Relaxed point defects in Ag2ZnSiO4 (Pc)

Each is one defect in a periodic cell, named by the atoms that it adds and removes. Nearby atoms may have rearranged, and its site needn't be the most stable one. Unless it was free, the lattice is the bulk crystal's, which may come from another functional.

O in place of one Ag atom (Ag15O33Si8Zn8, charge -2, atomic moments summing to 0.9 μB), loosely relaxed in r2SCAN:
64
Lattice="-5.3801 5.4544 6.9377 5.3801 5.4544 -6.9377 -5.5541 5.4544 -6.9876" pbc="T T T"
O -0.449 10.121 -10.108
O -0.648 7.702 -8.952
O -3.706 9.272 -8.81
Ag -3.079 6.936 -8.689
Ag 2.717 7.194 -8.674
Si -0.167 9.257 -8.738
Ag -2.688 12.477 -8.597
O 1.431 9.283 -8.442
O -3.964 14.642 -8.384
O -0.994 9.883 -7.486
Ag 0.044 6.613 -7.051
Zn -2.917 9.679 -6.998
O -4.839 9.067 -6.894
Ag -5.567 11.741 -6.878
O -3.091 6.241 -6.564
O -3.257 11.648 -6.477
O 2.293 6.29 -6.401
O -2.448 8.596 -5.38
Ag -0.079 9.086 -5.286
Ag -5.597 14.745 -5.29
Si -2.519 6.959 -5.226
Si 2.752 7.202 -5.122
Si -2.859 12.507 -5.135
O -0.985 6.465 -4.966
Ag -5.579 9.389 -5.033
O -6.759 12.455 -4.997
O -6.589 7.18 -4.948
O -3.447 6.546 -3.936
O 2.003 6.694 -3.757
O -3.681 11.971 -3.822
Ag 2.814 4.411 -3.689
Zn -5.366 6.528 -3.638
Ag -2.896 9.584 -3.464
Zn -5.593 12.009 -3.509
Zn 0.12 6.324 -3.376
Ag -8.333 9.869 -3.398
Ag -2.418 4.298 -3.321
O -0.064 4.406 -3.125
O -0.42 9.984 -2.999
O -6.022 10.122 -3.014
O -0.413 7.534 -1.962
O -5.672 7.656 -2.033
O -0.395 2.125 -1.824
Ag -2.708 7.005 -1.762
Si -0.022 9.102 -1.679
Si -5.479 9.248 -1.723
Si 0.137 3.667 -1.542
O -3.906 9.612 -1.496
O -1.191 4.612 -1.023
O -0.832 9.606 -0.364
O -6.344 9.667 -0.415
Zn -2.79 4.372 -0.021
Zn -8.261 9.801 0.047
Zn -2.686 9.921 -0.002
Ag -5.594 6.583 0.057
O -3.236 6.246 0.393
O -3.215 8.671 1.409
O -3.158 3.29 1.53
O -8.607 8.641 1.588
Si -2.813 7.117 1.712
Ag -5.565 9.193 1.674
O -6.641 6.872 2.072
O -3.622 6.574 3.02
Zn -5.51 6.437 3.608

O in place of one Zn atom (Ag16O33Si8Zn7, charge +2), loosely relaxed in r2SCAN:
64
Lattice="-5.3801 5.4544 6.9377 5.3801 5.4544 -6.9377 -5.5541 5.4544 -6.9876" pbc="T T T"
Ag -0.24 9.548 -12.138
Ag -2.528 9.982 -10.384
O -0.325 9.888 -9.982
Ag 2.627 6.917 -8.754
O -0.57 7.506 -8.808
Ag -2.906 12.524 -8.8
Ag -2.905 7.033 -8.749
Si -0.08 9.05 -8.597
O -3.932 9.394 -8.517
O 1.549 9.095 -8.305
O -0.894 9.757 -7.362
Ag -5.242 6.453 -7.126
Zn -2.845 9.93 -6.981
Ag -5.552 12.016 -6.988
Ag -0.159 6.171 -6.934
O 2.052 6.212 -6.622
O -3.167 11.827 -6.57
O -2.963 6.277 -6.532
O -3.208 8.706 -5.471
O 2.126 8.687 -5.427
Si 2.533 7.108 -5.327
Si -2.533 7.223 -5.258
Ag -0.159 9.531 -5.169
Si -2.794 12.658 -5.193
O -0.901 7.282 -5.113
Ag -5.609 8.62 -5.137
O -6.638 12.553 -5.019
O 1.878 6.495 -3.951
O -3.024 6.571 -3.854
O -3.594 12.023 -3.912
Zn -0.049 6.501 -3.505
Ag -8.198 9.747 -3.496
Ag -2.669 9.859 -3.495
Zn -5.519 12.013 -3.545
O -5.132 7.485 -3.448
Ag -3.101 4.593 -3.174
O -5.896 10.146 -3.075
O -0.403 10.157 -2.957
O -0.603 4.718 -2.848
O -5.919 7.673 -2.28
O -0.406 7.671 -1.987
O -0.437 2.23 -1.912
Si -5.443 9.267 -1.796
Ag -2.797 7.032 -1.7
Si 0.024 9.214 -1.678
Si -0.009 3.792 -1.618
O -3.848 9.246 -1.529
O -9.303 9.35 -1.471
O -6.299 9.446 -0.434
O -0.783 9.721 -0.329
O -0.685 4.21 -0.153
Ag -5.433 6.508 0.004
Zn -2.724 9.818 -0.016
Zn -2.65 4.378 0.063
Zn -8.18 9.785 0.051
O -3.105 6.285 0.408
O -1.229 1.465 1.531
O -3.171 8.733 1.533
O -8.613 8.78 1.629
Si -2.694 7.181 1.753
Ag -5.432 9.276 1.944
O -6.549 7.075 1.968
O -3.485 6.575 3.059
Zn -5.403 6.572 3.47

O in place of one Zn atom (Ag16O33Si8Zn7, charge +4), loosely relaxed in r2SCAN:
64
Lattice="-5.3801 5.4544 6.9377 5.3801 5.4544 -6.9377 -5.5541 5.4544 -6.9876" pbc="T T T"
Ag -0.464 9.529 -11.87
O -0.961 10.05 -9.844
O -0.27 7.7 -8.886
Ag -2.649 7.077 -8.8
Ag 2.465 6.838 -8.695
Si -0.169 9.319 -8.602
O -3.913 14.552 -8.393
O -4.032 9.272 -8.266
O -0.922 9.726 -7.215
Ag -0.231 6.701 -6.921
Zn -2.854 9.858 -6.856
Ag -5.4 11.921 -6.826
O -3.139 6.19 -6.724
Ag -5.376 6.693 -6.676
O 2.125 6.329 -6.587
O -3.207 11.717 -6.423
O 1.827 8.837 -5.522
Si -2.701 6.982 -5.35
O -3.215 8.52 -5.404
Si 2.443 7.328 -5.341
Ag -5.835 9.562 -5.247
Si -2.568 12.498 -5.155
Ag -0.246 9.501 -5.079
O -1.18 6.749 -4.876
O -6.606 12.85 -4.926
O -4.973 6.105 -4.611
O -3.622 6.133 -4.153
O 1.924 6.666 -3.921
O -3.494 12.215 -3.824
Ag -2.554 9.624 -3.598
Zn -5.444 12.048 -3.563
Ag -2.969 3.972 -3.391
Ag -8.217 9.682 -3.371
Ag 2.339 4.24 -3.286
Zn 0.015 6.421 -3.322
O -5.78 10.132 -3.151
O -0.434 4.487 -2.967
Ag -7.006 6.964 -2.912
O -0.415 10.022 -2.81
O -5.244 7.711 -1.958
Ag -2.898 7.296 -1.83
O -0.559 7.547 -1.814
Si -5.232 9.363 -1.791
O -0.456 2.068 -1.685
Si -0.078 3.686 -1.581
O -3.982 4.329 -1.571
O -3.649 9.732 -1.578
Si 0.023 9.076 -1.529
O -6.143 9.847 -0.532
O -0.929 4.335 -0.336
O -0.68 9.689 -0.156
Zn -8.073 9.696 -0.126
Zn -2.859 4.549 0.004
Ag -5.446 6.781 0.056
Zn -2.627 9.92 0.08
O -3.011 6.428 0.441
O -1.312 2.101 1.618
O -7.908 8.687 1.559
O -3.234 8.812 1.567
Ag -5.525 9.271 1.697
Si -2.695 7.266 1.797
O -6.412 6.526 2.059
O -3.412 6.577 3.111
Zn -5.296 6.441 3.689

O in place of one Zn atom (Ag16O33Si8Zn7, charge -2), loosely relaxed in r2SCAN:
64
Lattice="-5.3801 5.4544 6.9377 5.3801 5.4544 -6.9377 -5.5541 5.4544 -6.9876" pbc="T T T"
Ag -0.21 9.902 -12.047
Ag -2.838 9.688 -10.382
O -0.66 10.115 -9.893
Ag -1.891 12.345 -9.618
O -0.546 7.644 -8.918
Ag -2.866 7.049 -8.793
Ag 2.565 7.055 -8.735
Si -0.162 9.221 -8.652
O -3.991 9.261 -8.392
O 1.454 9.341 -8.417
O -0.938 9.694 -7.289
Ag -5.203 6.62 -7.053
Ag -0.182 6.503 -6.972
Zn -2.857 9.854 -6.941
Ag -5.549 12.058 -6.911
O -2.869 6.251 -6.595
O 2.072 6.266 -6.619
O -3.272 11.686 -6.532
O 2.1 8.721 -5.503
O -3.334 14.117 -5.472
O -6.734 7.033 -5.418
Si 2.603 7.166 -5.371
O -3.133 8.675 -5.409
Si -2.694 7.102 -5.186
Si -2.894 12.558 -5.224
Ag -0.163 9.425 -5.123
O -1.038 7.172 -4.964
O -6.727 12.422 -4.959
Ag -5.513 8.728 -4.636
O -4.281 6.556 -4.472
O 1.942 6.569 -3.977
O -3.678 12.003 -3.895
O -2.989 6.385 -3.643
Zn 0.047 6.599 -3.467
Ag -8.193 9.645 -3.527
Ag -2.844 9.748 -3.454
Zn -5.579 11.947 -3.504
Ag -2.737 4.052 -3.414
O -0.349 4.725 -3.008
O -0.546 10.179 -2.933
O -5.959 10.129 -2.844
O -0.529 2.275 -1.972
O -5.475 7.645 -1.862
O -0.331 7.733 -1.941
Si -0.045 3.817 -1.672
Si 0.007 9.305 -1.66
Ag -2.73 7.32 -1.571
Si -5.384 9.231 -1.587
O -9.335 9.583 -1.546
O -3.801 9.583 -1.406
O -0.847 4.399 -0.393
O -6.245 9.617 -0.257
O -0.767 9.763 -0.293
Zn -2.737 4.425 -0.035
Zn -8.186 9.768 -0.024
Ag -5.544 6.478 0.085
Zn -2.655 9.892 0.126
O -3.19 6.265 0.44
O -3.199 8.673 1.533
Si -2.764 7.11 1.772
Ag -5.56 9.361 1.849
O -6.665 7.028 2.013
O -3.585 6.536 3.07
Zn -5.487 6.549 3.472

O in place of one Zn atom (Ag16O33Si8Zn7, charge +1, atomic moments summing to 1 μB), loosely relaxed in r2SCAN:
64
Lattice="-5.3801 5.4544 6.9377 5.3801 5.4544 -6.9377 -5.5541 5.4544 -6.9876" pbc="T T T"
Ag -0.251 9.569 -12.138
Ag -2.541 9.956 -10.377
O -0.314 9.909 -9.983
Ag -2.887 7.084 -8.76
O -0.542 7.523 -8.816
Ag -2.91 12.516 -8.796
Ag 2.656 6.946 -8.744
Si -0.063 9.071 -8.604
O -3.94 9.396 -8.507
O 1.555 9.111 -8.295
O -0.903 9.766 -7.377
Ag -5.238 6.437 -7.11
Zn -2.839 9.909 -6.979
Ag -5.552 12.022 -6.988
Ag -0.164 6.185 -6.947
O 2.047 6.205 -6.608
O -3.163 11.81 -6.58
O -2.965 6.282 -6.527
O -3.212 8.706 -5.464
O 2.148 8.678 -5.421
Si 2.54 7.096 -5.317
Si -2.545 7.218 -5.244
Ag -0.127 9.522 -5.182
Si -2.795 12.646 -5.206
O -0.913 7.277 -5.107
Ag -5.602 8.616 -5.136
O -6.646 12.536 -5.015
O 1.878 6.495 -3.94
O -3.599 12.014 -3.926
O -3.039 6.583 -3.839
Zn -0.052 6.507 -3.511
Ag -8.203 9.759 -3.501
Ag -2.67 9.861 -3.472
Zn -5.517 12.017 -3.542
O -5.137 7.48 -3.432
Ag -3.056 4.538 -3.237
O -5.912 10.154 -3.057
O -0.405 10.165 -2.961
O -0.589 4.722 -2.859
O -5.925 7.677 -2.258
O -0.394 7.675 -1.991
O -0.437 2.238 -1.925
Si -5.453 9.271 -1.784
Ag -2.782 7.027 -1.681
Si 0.017 9.223 -1.686
Si -0.012 3.795 -1.624
O -3.862 9.266 -1.517
O -9.309 9.356 -1.478
O -6.31 9.444 -0.422
O -0.797 9.717 -0.34
O -0.689 4.214 -0.163
Ag -5.429 6.496 -0.012
Zn -8.193 9.805 0.041
Zn -2.728 9.815 -0.013
Zn -2.651 4.372 0.057
O -3.115 6.263 0.426
O -3.177 8.718 1.53
O -1.225 1.449 1.555
O -8.616 8.762 1.598
Si -2.702 7.166 1.757
Ag -5.438 9.283 1.929
O -6.553 7.07 1.965
O -3.495 6.572 3.063
Zn -5.408 6.577 3.465

O in place of one Zn atom (Ag16O33Si8Zn7, charge -1, atomic moments summing to 0.9 μB), loosely relaxed in r2SCAN:
64
Lattice="-5.3801 5.4544 6.9377 5.3801 5.4544 -6.9377 -5.5541 5.4544 -6.9876" pbc="T T T"
Ag -0.16 9.865 -11.942
Ag -2.914 9.662 -10.385
O -0.744 10.068 -9.858
Ag -1.976 12.372 -9.593
O -0.497 7.602 -8.925
Ag -2.851 7.071 -8.811
Ag 2.549 7.06 -8.745
Si -0.175 9.188 -8.631
O -4.011 9.28 -8.383
O -0.964 9.617 -7.258
Ag -5.235 6.59 -7.066
Zn -2.875 9.927 -6.962
Ag -0.188 6.561 -6.932
Ag -5.469 11.981 -6.875
O 2.025 6.239 -6.639
O -2.905 6.29 -6.588
O -3.164 11.783 -6.576
O 2.057 8.699 -5.478
Si 2.528 7.135 -5.367
O -3.194 8.701 -5.45
Si -2.587 7.211 -5.296
Si -2.815 12.62 -5.229
Ag -0.151 9.496 -5.102
O -6.677 12.483 -4.976
O -1.042 7.176 -4.84
Ag -5.626 8.657 -4.742
O -4.678 6.475 -4.358
O 1.891 6.52 -3.974
O -3.304 6.493 -3.929
O -3.628 12.025 -3.939
Ag -8.152 9.669 -3.505
Ag -2.716 9.819 -3.498
Zn -5.529 11.939 -3.54
Ag -2.733 4.158 -3.379
Zn 0.06 6.57 -3.341
O -5.838 10.08 -2.951
O -0.448 4.719 -2.939
O -0.476 10.176 -2.895
O -0.536 2.257 -1.94
O -0.385 7.723 -1.866
O -5.572 7.639 -1.823
Ag -2.79 7.187 -1.715
Si -0.072 3.802 -1.621
Si -5.344 9.226 -1.624
Si 0.036 9.285 -1.609
O -3.945 3.938 -1.475
O -9.296 9.499 -1.518
O -3.739 9.456 -1.456
O -0.843 4.337 -0.301
O -6.185 9.732 -0.314
O -0.714 9.787 -0.24
Zn -2.747 4.396 -0.002
Zn -8.11 9.786 -0.044
Ag -5.498 6.428 0.081
Zn -2.628 9.885 0.066
O -3.132 6.272 0.411
O -8.621 8.738 1.502
O -3.17 8.683 1.503
O -1.258 1.536 1.554
Si -2.719 7.125 1.744
Ag -5.471 9.33 1.852
O -6.589 7.081 2.031
O -3.53 6.532 3.048
Zn -5.427 6.559 3.497

O in place of one Si atom (Ag16O33Si7Zn8, charge +2, atomic moments summing to 1.9 μB), loosely relaxed in r2SCAN:
64
Lattice="-5.3801 5.4544 6.9377 5.3801 5.4544 -6.9377 -5.5541 5.4544 -6.9876" pbc="T T T"
Ag -2.906 9.768 -10.358
O -0.538 10.101 -10.023
O -0.359 7.68 -8.955
Ag -2.6 7.136 -8.84
Ag -2.925 12.358 -8.762
Ag 2.67 7.112 -8.711
Si -0.099 9.273 -8.666
O -3.933 14.593 -8.57
O -3.947 9.323 -8.388
O -0.975 9.706 -7.349
O -3.355 6.156 -7.158
Ag -0.23 6.577 -6.909
Ag -5.388 12.034 -6.937
Zn -2.884 9.765 -6.829
O 2.134 6.323 -6.562
Ag -5.277 6.544 -6.579
O -3.058 11.736 -6.586
O -3.748 9.006 -5.25
Si -2.647 12.592 -5.25
Ag -5.468 14.766 -5.281
Si 2.547 7.164 -5.227
Ag -0.147 9.31 -5.247
Ag -5.799 9.533 -5.206
O -6.754 7.06 -5.051
O -6.574 12.56 -4.986
O -2.607 6.832 -4.881
O -1.186 6.95 -4.862
O 1.792 6.59 -3.892
O -3.465 12.041 -3.935
O -3.119 6.343 -3.727
Ag -2.508 9.769 -3.733
Zn -5.362 12.016 -3.569
Zn -5.791 6.501 -3.494
Ag -8.175 9.861 -3.512
Ag -2.82 4.079 -3.437
Zn -0.058 6.361 -3.286
O -5.869 10.149 -3.106
O -0.461 4.497 -2.966
O -0.42 10.082 -3.039
O -5.671 7.687 -2.05
O -0.554 7.646 -1.926
O -0.384 2.09 -1.776
Si -5.349 9.274 -1.802
Si -0.004 9.179 -1.714
Si 0.002 3.675 -1.622
Ag -2.854 7.23 -1.635
O -3.74 9.497 -1.632
O -3.891 4.081 -1.472
O -6.186 9.758 -0.482
O -0.73 9.836 -0.399
O -0.809 4.276 -0.315
Zn -8.136 9.762 -0.201
Zn -2.67 9.947 -0.05
Zn -2.74 4.459 0.021
Ag -5.409 6.557 -0.02
O -3.072 6.321 0.47
O -8.424 8.712 1.418
O -3.243 3.29 1.517
O -3.053 8.789 1.485
Ag -5.409 9.28 1.702
Si -2.636 7.226 1.761
O -6.429 6.994 1.997
O -3.431 6.678 3.096
Zn -5.338 6.541 3.55

O in place of one Si atom (Ag16O33Si7Zn8, charge +4, atomic moments summing to 1.8 μB), loosely relaxed in r2SCAN:
64
Lattice="-5.3801 5.4544 6.9377 5.3801 5.4544 -6.9377 -5.5541 5.4544 -6.9876" pbc="T T T"
Ag -0.537 9.487 -12.079
O -0.807 10.146 -9.906
O -0.694 7.682 -8.866
Ag -2.947 7.099 -8.717
Ag -2.629 12.594 -8.744
Ag 2.756 6.932 -8.597
Si -0.357 9.273 -8.596
O 1.306 9.404 -8.486
O -3.994 9.265 -8.324
Ag 0.316 6.671 -7.18
O -1.051 9.77 -7.208
Ag -5.608 11.99 -6.901
Ag -5.268 6.521 -6.785
Zn -2.986 10.025 -6.836
O -2.884 6.3 -6.566
O -3.314 11.984 -6.502
O 2.332 6.197 -6.442
O -2.26 6.856 -5.445
O -0.958 6.42 -5.31
O -3.692 9.141 -5.225
Ag -0.032 9.301 -5.225
Ag -5.773 9.482 -5.233
Si -2.664 12.699 -5.197
Si 2.716 7.14 -5.138
O -6.601 7.092 -4.952
O -6.688 12.588 -4.989
O -1.213 12.041 -4.91
O 1.892 6.627 -3.821
O -3.598 12.676 -3.806
Ag -2.387 9.644 -3.721
Zn -5.383 6.458 -3.565
Ag -3.41 3.93 -3.518
O -3.509 5.911 -3.504
Ag -8.13 9.829 -3.537
Zn -5.522 12.112 -3.518
Ag 2.471 4.332 -3.42
Zn 0.012 6.375 -3.373
O -5.744 10.186 -3.179
O -0.468 4.531 -2.992
O -0.39 10.013 -2.985
O -5.656 7.71 -2.098
O -0.427 2.095 -1.86
Ag -2.662 6.993 -1.85
O -0.346 7.619 -1.937
Si -5.225 9.273 -1.896
O -3.587 9.431 -1.771
Si -0.047 3.683 -1.651
Si 0.101 9.171 -1.642
O -9.222 9.395 -1.501
O -5.962 9.831 -0.545
O -0.887 4.235 -0.348
O -0.711 9.746 -0.34
Zn -7.879 9.804 -0.193
Zn -2.824 4.412 -0.07
Zn -2.661 9.781 -0.073
Ag -5.518 6.71 -0.022
O -3.169 6.26 0.423
O -3.234 8.701 1.445
O -3.16 3.231 1.475
O -7.917 8.905 1.557
Si -2.754 7.148 1.734
Ag -5.455 9.328 1.746
O -3.489 6.592 3.094
Zn -5.374 6.47 3.523

O in place of one Si atom (Ag16O33Si7Zn8, charge -2), loosely relaxed in r2SCAN:
64
Lattice="-5.3801 5.4544 6.9377 5.3801 5.4544 -6.9377 -5.5541 5.4544 -6.9876" pbc="T T T"
Ag -2.817 9.721 -10.325
O -0.496 10.206 -10.037
O -0.493 7.773 -8.89
Ag 2.55 7.067 -8.75
Ag -2.62 12.431 -8.762
Si -0.115 9.346 -8.683
O -3.89 14.545 -8.507
O -3.918 9.263 -8.358
O -0.968 9.912 -7.399
O -3.065 6.258 -7.065
Ag -0.763 6.853 -6.876
Ag -5.487 12.017 -6.898
Zn -2.877 9.762 -6.785
O 2.341 6.325 -6.575
O -3.201 11.767 -6.608
Ag -4.924 6.79 -6.313
O -3.709 9.057 -5.252
Ag -0.049 9.145 -5.33
Si -2.831 12.603 -5.251
Ag -5.477 14.899 -5.254
Si 2.716 7.156 -5.241
Ag -5.807 9.617 -5.208
O -6.613 7.152 -4.984
O -6.711 12.531 -4.96
O -1.259 6.193 -4.837
O -2.424 7.032 -4.509
O 1.956 6.569 -3.915
O -3.657 12.134 -3.927
Ag -2.312 9.602 -3.834
O -3.278 6.283 -3.573
Zn -5.26 6.579 -3.639
Ag -8.199 9.777 -3.504
Zn -5.536 12.071 -3.473
Ag -2.553 4.077 -3.425
Zn 0.093 6.337 -3.425
O -0.238 4.446 -3.046
O -0.376 10.064 -2.959
O -5.985 10.253 -2.95
O -5.679 7.733 -2.13
Ag -8.541 12.225 -2.113
O -0.417 7.561 -2.044
O -0.446 2.107 -1.796
Si -5.383 9.31 -1.762
Si 0.051 9.094 -1.699
Si 0.04 3.66 -1.642
Ag -2.737 7.408 -1.638
O -3.784 9.562 -1.603
O -3.897 4.022 -1.494
O -0.85 4.366 -0.462
O -6.195 9.648 -0.393
O -0.74 9.58 -0.365
Zn -8.146 9.847 -0.113
Zn -2.641 9.943 -0.075
Zn -2.735 4.458 -0.042
Ag -5.501 6.673 -0.03
O -3.117 6.331 0.359
O -8.561 8.724 1.417
O -3.167 3.263 1.476
O -3.102 8.797 1.452
Si -2.74 7.221 1.676
Ag -5.466 9.225 1.685
O -6.61 6.959 1.989
O -3.683 6.642 2.873
Zn -5.55 6.512 3.544

O in place of one Si atom (Ag16O33Si7Zn8, charge +3, atomic moments summing to 2.8 μB), loosely relaxed in r2SCAN:
64
Lattice="-5.3801 5.4544 6.9377 5.3801 5.4544 -6.9377 -5.5541 5.4544 -6.9876" pbc="T T T"
O -0.576 10.094 -10.019
O -0.332 7.678 -8.964
Ag -2.57 7.135 -8.8
Ag -2.994 12.354 -8.768
Ag 2.671 7.114 -8.694
Si -0.094 9.281 -8.667
O -3.953 14.602 -8.571
O -3.938 9.27 -8.374
O -0.949 9.687 -7.331
O -3.351 6.178 -7.129
Ag -0.285 6.612 -6.959
Zn -2.865 9.798 -6.855
Ag -5.401 12.019 -6.925
O 2.063 6.317 -6.558
Ag -5.29 6.49 -6.604
O -3.045 11.765 -6.614
O -3.732 9.076 -5.255
Si -2.619 12.598 -5.268
Ag -5.483 14.774 -5.278
Si 2.51 7.168 -5.24
Ag -0.151 9.367 -5.217
Ag -5.793 9.512 -5.2
O -6.785 7.044 -5.088
O -6.566 12.592 -4.982
O -1.093 6.902 -4.903
O -2.515 6.878 -4.801
O -3.448 12.055 -3.951
O 1.785 6.608 -3.879
O -2.933 6.296 -3.671
Ag -2.533 9.803 -3.734
Zn -5.35 12.009 -3.588
Ag -2.917 4.046 -3.48
Ag -8.19 9.845 -3.527
Ag 2.607 4.301 -3.375
Zn -5.994 6.506 -3.441
Zn -0.065 6.33 -3.258
O -5.869 10.139 -3.127
O -0.464 4.463 -2.951
O -0.458 10.073 -3.037
O -5.556 7.676 -2.062
O -0.586 7.641 -1.916
Si -5.321 9.279 -1.822
O -0.384 2.054 -1.747
Si -0.024 9.174 -1.707
O -3.713 9.542 -1.666
Si 0.005 3.644 -1.609
Ag -2.87 7.214 -1.632
O -3.881 4.118 -1.504
O -6.17 9.753 -0.507
O -0.746 9.842 -0.393
O -0.796 4.251 -0.297
Zn -8.124 9.776 -0.224
Zn -2.73 4.464 0.011
Ag -5.396 6.579 -0.025
Zn -2.69 9.953 -0.043
O -3.057 6.324 0.479
O -8.375 8.726 1.408
O -3.265 3.297 1.5
O -3.068 8.789 1.487
Ag -5.426 9.289 1.706
Si -2.634 7.23 1.774
O -6.409 6.965 1.991
O -3.414 6.676 3.118
Zn -5.326 6.543 3.556

O in place of one Si atom (Ag16O33Si7Zn8, charge +1, atomic moments summing to 2.8 μB), loosely relaxed in r2SCAN:
64
Lattice="-5.3801 5.4544 6.9377 5.3801 5.4544 -6.9377 -5.5541 5.4544 -6.9876" pbc="T T T"
Ag -2.841 9.794 -10.358
O -0.516 10.155 -9.999
Ag -2.635 7.15 -8.864
O -0.4 7.697 -8.943
Ag -2.786 12.388 -8.782
Ag 2.652 7.077 -8.718
Si -0.113 9.286 -8.657
O -3.912 14.569 -8.554
O -3.96 9.355 -8.402
O -0.989 9.731 -7.343
O -3.372 6.142 -7.178
Ag -0.21 6.565 -6.869
Ag -5.376 12.013 -6.917
Zn -2.9 9.768 -6.825
Ag -5.315 6.52 -6.609
O -3.077 11.753 -6.586
O 2.171 6.322 -6.547
Ag -0.124 9.205 -5.269
Si 2.585 7.153 -5.2
O -3.744 9.044 -5.245
Ag -5.804 9.508 -5.217
Si -2.67 12.604 -5.246
Ag -5.438 14.74 -5.245
O -6.727 7.041 -5.004
O -6.596 12.546 -4.989
O -2.721 6.817 -4.913
O -1.309 6.923 -4.818
O 1.784 6.581 -3.892
O -3.49 12.075 -3.931
O -3.318 6.387 -3.718
Ag -2.45 9.722 -3.729
Zn -5.466 6.527 -3.596
Ag -8.173 9.875 -3.488
Zn -5.38 12.031 -3.55
Ag -2.788 4.089 -3.397
Zn -0.058 6.367 -3.294
O -5.879 10.176 -3.089
O -0.461 4.503 -2.989
O -0.384 10.067 -3.022
O -5.695 7.705 -2.099
O -0.522 7.63 -1.918
O -0.386 2.096 -1.804
Si -5.357 9.282 -1.806
Si 0.021 9.165 -1.701
Si -0.003 3.679 -1.64
Ag -2.821 7.268 -1.626
O -3.754 9.515 -1.617
O -3.903 4.036 -1.439
O -6.185 9.747 -0.47
O -0.72 9.803 -0.384
O -0.829 4.277 -0.343
Zn -8.131 9.771 -0.189
Ag -5.456 6.585 -0.067
Zn -2.659 9.939 -0.055
Zn -2.749 4.459 0.029
O -3.094 6.322 0.453
O -8.434 8.728 1.428
O -3.202 3.281 1.538
O -3.06 8.788 1.48
Si -2.656 7.221 1.747
Ag -5.411 9.286 1.701
O -6.448 6.994 1.983
O -3.464 6.671 3.065
Zn -5.361 6.52 3.529

O in place of one Si atom (Ag16O33Si7Zn8, charge -1, atomic moments summing to 0.9 μB), loosely relaxed in r2SCAN:
64
Lattice="-5.3801 5.4544 6.9377 5.3801 5.4544 -6.9377 -5.5541 5.4544 -6.9876" pbc="T T T"
Ag -2.82 9.719 -10.363
O -0.5 10.144 -10.022
Ag 2.569 7.044 -8.75
O -0.451 7.727 -8.838
Ag -2.654 12.457 -8.757
Si -0.101 9.313 -8.655
O -3.903 14.607 -8.525
O -3.903 9.262 -8.39
O -0.956 9.878 -7.37
O -2.971 6.282 -7.081
Ag -5.512 12.079 -6.882
Ag -0.709 6.817 -6.837
Zn -2.871 9.796 -6.834
O 2.305 6.321 -6.572
O -3.218 11.767 -6.609
Ag -4.819 6.855 -6.323
O -3.773 9.043 -5.327
Ag 0 9.174 -5.32
Si -2.834 12.614 -5.259
Ag -5.506 14.892 -5.268
Si 2.733 7.134 -5.24
Ag -5.841 9.654 -5.195
O -6.585 7.086 -5.008
O -6.719 12.538 -4.934
O -1.287 6.282 -4.793
O -2.553 6.965 -4.582
O 1.958 6.567 -3.908
Ag -2.355 9.549 -3.87
O -3.65 12.129 -3.935
O -3.306 6.264 -3.555
Zn -5.327 6.526 -3.589
Ag -8.206 9.793 -3.508
Zn -5.525 12.077 -3.461
Ag -2.581 4.041 -3.418
Zn 0.102 6.357 -3.378
O -0.287 4.48 -3.01
O -0.414 10.06 -3.003
O -5.946 10.219 -3.003
O -5.705 7.717 -2.114
Ag -8.502 12.24 -2.123
O -0.429 7.598 -2.018
O -0.43 2.107 -1.791
Si -5.369 9.293 -1.778
Si 0.036 9.142 -1.708
Si 0.049 3.661 -1.636
Ag -2.74 7.354 -1.613
O -3.766 9.52 -1.634
O -3.886 4.029 -1.477
O -0.798 4.343 -0.402
O -6.173 9.683 -0.415
O -0.733 9.672 -0.378
Zn -8.129 9.839 -0.133
Zn -2.652 9.946 -0.09
Zn -2.706 4.439 -0.039
Ag -5.486 6.66 -0.022
O -3.111 6.303 0.383
O -8.574 8.734 1.4
O -3.117 8.79 1.427
O -3.117 3.254 1.491
Si -2.749 7.22 1.685
Ag -5.472 9.269 1.701
O -6.611 6.98 1.971
O -3.695 6.66 2.89
Zn -5.57 6.519 3.534

Ag in place of one O atom (Ag17O31Si8Zn8, charge +1), loosely relaxed in r2SCAN:
64
Lattice="-5.3801 5.4544 6.9377 5.3801 5.4544 -6.9377 -5.5541 5.4544 -6.9876" pbc="T T T"
Ag -2.788 10.113 -10.42
O -0.549 10.012 -9.917
Ag 2.633 7.086 -8.899
Ag -2.795 12.615 -8.888
O -0.253 7.52 -8.843
Ag -2.818 7.062 -8.746
Si -0.119 9.11 -8.616
O -3.926 9.339 -8.545
O -0.946 9.601 -7.305
Zn -2.871 9.816 -6.993
Ag -5.411 12.072 -6.876
Ag -0.115 6.405 -6.77
O 2.265 6.356 -6.711
O -3.08 11.735 -6.658
O -3.309 6.284 -6.634
O -3.355 8.692 -5.47
O -3.301 14.13 -5.525
Si 2.533 7.22 -5.352
Si -2.958 7.114 -5.262
Ag -5.652 9.27 -5.345
Si -2.797 12.588 -5.284
Ag -0.174 9.203 -5.155
Ag -5.606 14.943 -5.227
O -6.61 12.541 -4.955
O -1.361 6.999 -4.949
Ag -6.302 6.848 -4.26
O 1.669 6.652 -4.095
O -3.808 6.488 -4.019
O -3.61 11.954 -4.013
Ag -2.607 4.196 -3.593
Ag -8.123 9.77 -3.591
Zn -0.177 6.51 -3.513
Ag -2.697 9.763 -3.509
Zn -5.499 11.878 -3.516
O -0.423 4.624 -3.109
O -5.845 9.989 -3.078
O -0.414 10.131 -3.049
Zn -4.575 6.005 -2.355
O -0.34 7.675 -1.975
O -0.434 2.228 -1.945
O -5.734 7.527 -1.94
Si 0.016 3.794 -1.765
Si -5.428 9.146 -1.733
Si 0.048 9.257 -1.743
O -9.274 9.352 -1.602
O -3.927 4.23 -1.524
Ag -2.514 7.415 -1.544
O -3.831 9.354 -1.46
O -0.77 4.449 -0.485
O -6.312 9.665 -0.462
O -0.763 9.792 -0.424
Zn -8.216 9.874 -0.059
Zn -2.647 4.512 -0.05
Zn -2.681 9.911 0.025
Ag -0.198 1.224 0.123
Ag -5.417 6.337 0.246
O -3.086 6.365 0.435
O -3.229 3.328 1.354
O -3.079 8.785 1.56
Ag -5.413 9.272 1.637
Si -2.664 7.217 1.789
O -6.579 7.108 2.017
O -3.469 6.609 3.077
Zn -5.388 6.542 3.465
